Relaxed structures from a DFT study of SiMe3Cl adsorbed on dried amorphous SiO2, with strained, exposed Si and 1.4 free OH per nm²

They can include metastable forms and reference structures, such as a clean host or a free molecule. Learned potentials proposed many of the starting structures, and made any amorphous part.

A slab (C3ClH17O58Si30), relaxed in r2SCAN+rVV10 with the first 34 atoms held:
109
Lattice="12.0481 0 0 -0.1842 12.0409 0 0 0 31" pbc="T T F"
H 6.495 8.504 5
H 1.397 2.37 5.221
H 5.891 4.253 5.189
H 11.44 11.547 5.236
O 0.269 11.591 5.618
O 0.771 2.226 5.933
O 8.161 3.645 6.092
H 10.633 4.226 6.212
Si 6.606 3.958 6.436
Si 6.571 8.685 6.449
Si 0.771 0.764 6.654
O 7.192 10.182 6.744
H 2.94 4.14 6.884
Si 9.444 3.98 7.027
O 5.941 2.668 7.147
O 7.549 7.546 7.092
O 5.076 8.57 7.086
O 2.237 0.405 7.21
O 6.488 5.182 7.481
O 9.145 0.083 7.704
O 11.695 0.874 7.784
O 9.067 5.368 7.81
O 3.884 10.753 7.875
O 9.703 2.679 7.951
Si 7.654 6.183 7.968
Si 7.948 10.878 8
Si 3.326 0.06 8.346
Si 10.2 1.178 8.301
Si 4.285 9.267 8.312
O 8.806 9.659 8.647
O 2.967 8.441 8.835
O 6.863 11.426 9.101
O 5.329 9.28 9.562
O 2.308 11.819 9.685
Si 2.977 4.294 8.354
O 3.071 5.886 8.523
Si 5.34 2.507 8.634
O 4.485 1.141 8.652
O 4.331 3.696 9.007
O 1.742 3.641 9.202
O 7.396 6.399 9.555
Si 2.859 7.042 9.602
O 6.588 2.653 9.652
O 10.466 1.073 9.868
O 1.395 6.803 10.26
Si 9.111 9.526 10.278
O 9.174 3.245 10.534
O 4.089 7.125 10.669
O 10.526 10.165 10.732
Si 7.072 11.623 10.68
O 8.116 0.938 10.843
Si 7.74 2.517 10.752
Si 1.364 3.324 10.76
O 9.012 7.996 10.787
Si 10.455 2.293 10.921
O 11.809 3.153 10.876
Si 7.738 7.005 11.017
Si 5.049 8.42 10.956
O 7.954 10.338 11.085
Si 2.031 0.297 11.162
O 2.097 1.939 11.228
O 6.452 7.867 11.523
O 0.315 11.915 11.498
O 5.796 11.929 11.644
O 1.763 4.638 11.668
Si 1.184 6.181 11.746
O 4.32 9.395 12.01
Si 11.342 10.758 12.013
O 7.24 2.963 12.196
O 8.063 5.899 12.156
O 10.202 1.589 12.332
O 11.727 6.137 12.339
O 2.831 11.646 12.257
O 0.231 9.557 12.561
O 1.939 7.31 12.668
H 5.064 4.042 12.932
H 3.805 5.261 12.858
Si 3.614 10.44 13.023
O 10.264 11.326 13.15
Si 9.34 0.517 13.237
Si 6.267 0.08 13.276
O 7.699 11.711 13.316
Si 1.209 8.579 13.42
C 4.599 4.862 13.486
H 5.334 5.651 13.643
Si 7.558 2.646 13.759
Si 8.282 5.691 13.773
Si 11.416 6.349 13.95
O 2.479 9.561 13.866
O 4.858 11.179 13.865
O 6.263 1.58 13.985
O 9.806 6.182 14.101
H 1.851 3.228 14.217
O 8.827 1.732 14.26
O 7.868 4.169 14.276
O 0.104 7.788 14.373
H 3.156 2.055 14.455
O 7.268 6.621 14.633
H 7.439 7.564 14.663
O 0.016 5.171 14.84
C 2.657 2.928 14.889
Si 3.909 4.284 15.105
H 0.861 5.364 15.275
H 2.215 2.629 15.841
Cl 2.895 5.956 15.916
H 5.65 2.887 16.15
C 5.191 3.852 16.378
H 5.973 4.612 16.425
H 4.73 3.771 17.365

A slab (C3ClH17O58Si30), relaxed in r2SCAN+rVV10 with the first 34 atoms held:
109
Lattice="12.0481 0 0 -0.1842 12.0409 0 0 0 31" pbc="T T F"
H 6.495 8.504 5
H 1.397 2.37 5.221
H 5.891 4.253 5.189
H 11.44 11.547 5.236
O 0.269 11.591 5.618
O 0.771 2.226 5.933
O 8.161 3.645 6.092
H 10.633 4.226 6.212
Si 6.606 3.958 6.436
Si 6.571 8.685 6.449
Si 0.771 0.764 6.654
O 7.192 10.182 6.744
H 2.94 4.14 6.884
Si 9.444 3.98 7.027
O 5.941 2.668 7.147
O 7.549 7.546 7.092
O 5.076 8.57 7.086
O 2.237 0.405 7.21
O 6.488 5.182 7.481
O 9.145 0.083 7.704
O 11.695 0.874 7.784
O 9.067 5.368 7.81
O 3.884 10.753 7.875
O 9.703 2.679 7.951
Si 7.654 6.183 7.968
Si 7.948 10.878 8
Si 3.326 0.06 8.346
Si 10.2 1.178 8.301
Si 4.285 9.267 8.312
O 8.806 9.659 8.647
O 2.967 8.441 8.835
O 6.863 11.426 9.101
O 5.329 9.28 9.562
O 2.308 11.819 9.685
Si 2.979 4.295 8.355
O 3.065 5.887 8.523
Si 5.341 2.507 8.634
O 4.483 1.143 8.652
O 4.335 3.699 9.005
O 1.747 3.641 9.208
O 6.594 2.645 9.646
O 7.393 6.404 9.551
Si 2.863 7.042 9.605
O 10.467 1.074 9.869
O 1.407 6.799 10.281
Si 9.11 9.524 10.277
O 9.173 3.244 10.536
O 4.095 7.124 10.666
O 10.527 10.162 10.729
Si 7.073 11.623 10.681
Si 7.738 2.517 10.754
Si 1.37 3.322 10.765
O 9.015 7.993 10.783
O 8.12 0.938 10.852
Si 10.457 2.296 10.919
O 11.812 3.157 10.881
Si 7.74 7.005 11.014
Si 5.053 8.418 10.955
O 7.956 10.338 11.084
Si 2.031 0.293 11.162
O 2.093 1.934 11.233
O 6.453 7.861 11.522
O 0.316 11.909 11.498
O 5.795 11.927 11.643
O 1.772 4.627 11.684
Si 1.209 6.171 11.767
O 4.319 9.39 12.012
Si 11.338 10.757 12.01
O 8.074 5.88 12.132
O 7.229 2.966 12.191
O 10.214 1.597 12.336
O 2.827 11.64 12.257
O 11.744 6.127 12.357
O 0.224 9.554 12.567
O 1.949 7.309 12.69
Si 3.617 10.439 13.022
O 10.262 11.33 13.143
Si 9.334 0.519 13.227
Si 6.267 0.081 13.275
O 7.698 11.716 13.31
Si 1.209 8.583 13.421
Cl 4.718 5.079 13.502
Si 7.55 2.652 13.751
Si 8.268 5.706 13.754
O 2.478 9.562 13.872
O 4.855 11.181 13.865
O 6.263 1.578 13.989
Si 11.4 6.366 13.951
O 9.796 6.17 14.115
H 1.965 3.435 14.185
O 8.826 1.736 14.253
O 7.9 4.167 14.27
H 6.386 6.615 14.419
O 0.11 7.781 14.381
H 3.252 2.25 14.473
O 7.33 6.738 14.571
C 2.707 3.092 14.907
O 0.078 5.246 14.882
H 11.655 4.418 15
Si 3.886 4.46 15.336
H 2.33 6.376 15.405
H 2.185 2.739 15.801
H 5.655 2.896 16.093
C 3.089 5.966 16.07
H 3.835 6.738 16.274
C 5.264 3.858 16.43
H 6.086 4.575 16.48
H 2.596 5.714 17.012
H 4.878 3.718 17.444

A slab (C3ClH17O58Si30), relaxed in r2SCAN+rVV10 with the first 34 atoms held:
109
Lattice="12.0481 0 0 -0.1842 12.0409 0 0 0 31" pbc="T T F"
H 6.495 8.504 5
H 1.397 2.37 5.221
H 5.891 4.253 5.189
H 11.44 11.547 5.236
O 0.269 11.591 5.618
O 0.771 2.226 5.933
O 8.161 3.645 6.092
H 10.633 4.226 6.212
Si 6.606 3.958 6.436
Si 6.571 8.685 6.449
Si 0.771 0.764 6.654
O 7.192 10.182 6.744
H 2.94 4.14 6.884
Si 9.444 3.98 7.027
O 5.941 2.668 7.147
O 7.549 7.546 7.092
O 5.076 8.57 7.086
O 2.237 0.405 7.21
O 6.488 5.182 7.481
O 9.145 0.083 7.704
O 11.695 0.874 7.784
O 9.067 5.368 7.81
O 3.884 10.753 7.875
O 9.703 2.679 7.951
Si 7.654 6.183 7.968
Si 7.948 10.878 8
Si 3.326 0.06 8.346
Si 10.2 1.178 8.301
Si 4.285 9.267 8.312
O 8.806 9.659 8.647
O 2.967 8.441 8.835
O 6.863 11.426 9.101
O 5.329 9.28 9.562
O 2.308 11.819 9.685
Si 2.979 4.296 8.355
O 3.066 5.888 8.523
Si 5.341 2.507 8.634
O 4.483 1.143 8.652
O 4.334 3.699 9.004
O 1.746 3.644 9.209
O 6.592 2.649 9.648
O 7.394 6.404 9.551
Si 2.863 7.042 9.606
O 10.47 1.076 9.869
O 1.408 6.799 10.282
Si 9.11 9.526 10.278
O 9.174 3.247 10.534
O 4.095 7.126 10.667
O 10.526 10.165 10.731
Si 7.073 11.625 10.68
O 8.121 0.939 10.845
Si 7.739 2.518 10.753
Si 1.371 3.324 10.767
O 9.016 7.995 10.783
Si 10.457 2.298 10.919
O 11.812 3.158 10.883
Si 7.741 7.006 11.013
Si 5.053 8.419 10.956
O 7.955 10.339 11.084
Si 2.032 0.295 11.162
O 2.095 1.935 11.233
O 6.454 7.861 11.522
O 0.317 11.911 11.498
O 5.796 11.932 11.643
O 1.774 4.628 11.686
Si 1.211 6.171 11.768
O 4.322 9.392 12.013
Si 11.339 10.759 12.011
O 8.076 5.881 12.132
O 7.235 2.963 12.194
O 10.21 1.6 12.336
O 2.829 11.642 12.256
O 11.747 6.127 12.361
O 0.226 9.556 12.567
O 1.95 7.312 12.691
Si 3.619 10.441 13.022
O 10.265 11.334 13.146
Si 9.337 0.522 13.23
Si 6.268 0.086 13.276
O 7.7 11.721 13.308
Si 1.21 8.586 13.421
Cl 4.724 5.092 13.486
Si 7.554 2.653 13.754
Si 8.27 5.708 13.754
O 2.48 9.565 13.872
O 4.857 11.185 13.865
O 6.266 1.581 13.994
Si 11.403 6.369 13.955
O 9.799 6.171 14.116
H 1.968 3.467 14.218
O 8.83 1.738 14.258
O 7.903 4.169 14.271
H 6.389 6.626 14.404
O 0.112 7.785 14.382
H 3.261 2.287 14.501
O 7.333 6.741 14.57
C 2.719 3.132 14.934
O 0.08 5.252 14.89
H 11.657 4.424 15.01
Si 3.901 4.506 15.334
H 2.336 6.415 15.387
H 2.209 2.787 15.837
C 3.111 6.026 16.046
H 5.675 2.956 16.105
H 3.857 6.807 16.212
C 5.286 3.922 16.429
H 6.108 4.64 16.463
H 2.64 5.797 17.005
H 4.906 3.797 17.447

A slab (C3ClH17O58Si30), relaxed in r2SCAN+rVV10 with the first 34 atoms held:
109
Lattice="12.0481 0 0 -0.1842 12.0409 0 0 0 31" pbc="T T F"
H 6.495 8.504 5
H 1.397 2.37 5.221
H 5.891 4.253 5.189
H 11.44 11.547 5.236
O 0.269 11.591 5.618
O 0.771 2.226 5.933
O 8.161 3.645 6.092
H 10.633 4.226 6.212
Si 6.606 3.958 6.436
Si 6.571 8.685 6.449
Si 0.771 0.764 6.654
O 7.192 10.182 6.744
H 2.94 4.14 6.884
Si 9.444 3.98 7.027
O 5.941 2.668 7.147
O 7.549 7.546 7.092
O 5.076 8.57 7.086
O 2.237 0.405 7.21
O 6.488 5.182 7.481
O 9.145 0.083 7.704
O 11.695 0.874 7.784
O 9.067 5.368 7.81
O 3.884 10.753 7.875
O 9.703 2.679 7.951
Si 7.654 6.183 7.968
Si 7.948 10.878 8
Si 3.326 0.06 8.346
Si 10.2 1.178 8.301
Si 4.285 9.267 8.312
O 8.806 9.659 8.647
O 2.967 8.441 8.835
O 6.863 11.426 9.101
O 5.329 9.28 9.562
O 2.308 11.819 9.685
Si 2.975 4.295 8.355
O 3.072 5.887 8.518
Si 5.339 2.506 8.634
O 4.486 1.141 8.651
O 4.33 3.695 9.005
O 1.74 3.651 9.21
O 6.59 2.65 9.647
O 7.392 6.406 9.552
Si 2.865 7.04 9.602
O 10.461 1.076 9.869
O 1.409 6.801 10.271
Si 9.113 9.529 10.277
O 9.168 3.247 10.544
O 4.1 7.118 10.664
O 10.526 10.172 10.726
Si 7.071 11.623 10.68
Si 7.732 2.519 10.758
Si 1.369 3.324 10.77
O 9.015 7.998 10.786
O 8.111 0.94 10.855
Si 10.454 2.296 10.923
O 11.81 3.153 10.883
Si 7.74 7.008 11.011
Si 5.051 8.417 10.952
O 7.955 10.339 11.085
Si 2.031 0.3 11.162
O 2.109 1.939 11.217
O 6.457 7.872 11.527
O 0.313 11.922 11.489
O 5.793 11.921 11.644
O 1.773 4.634 11.682
Si 1.195 6.173 11.755
O 4.308 9.383 12.006
Si 11.34 10.769 12.007
O 8.066 5.894 12.142
O 7.212 2.967 12.194
O 10.2 1.593 12.334
O 11.72 6.135 12.317
O 2.828 11.642 12.257
O 0.231 9.566 12.55
O 1.931 7.305 12.69
Si 3.605 10.43 13.018
O 10.258 11.328 13.142
Si 9.335 0.52 13.235
Si 6.265 0.071 13.276
O 7.697 11.707 13.321
Si 1.191 8.582 13.415
H 3.765 3.186 13.656
Si 7.532 2.643 13.755
Si 8.255 5.684 13.761
Si 11.402 6.355 13.923
O 2.468 9.556 13.867
O 4.861 11.155 13.858
O 6.25 1.567 13.989
O 9.795 6.143 14.099
O 8.813 1.74 14.25
O 7.838 4.166 14.28
H 2.972 4.629 14.31
H 7.252 7.565 14.442
O 0.064 7.797 14.354
Cl 0.705 2.129 14.481
C 3.483 3.702 14.576
O 7.228 6.618 14.593
H -0.033 4.329 14.697
O 0.146 5.271 14.825
H 4.398 3.962 15.115
H 3.55 0.492 15.222
Si 2.403 2.639 15.645
C 3.198 1.028 16.103
H 2.504 0.383 16.646
H 4.066 1.208 16.742
H 1.292 4.468 16.885
C 1.785 3.532 17.149
H 1.084 2.916 17.714
H 2.63 3.764 17.804
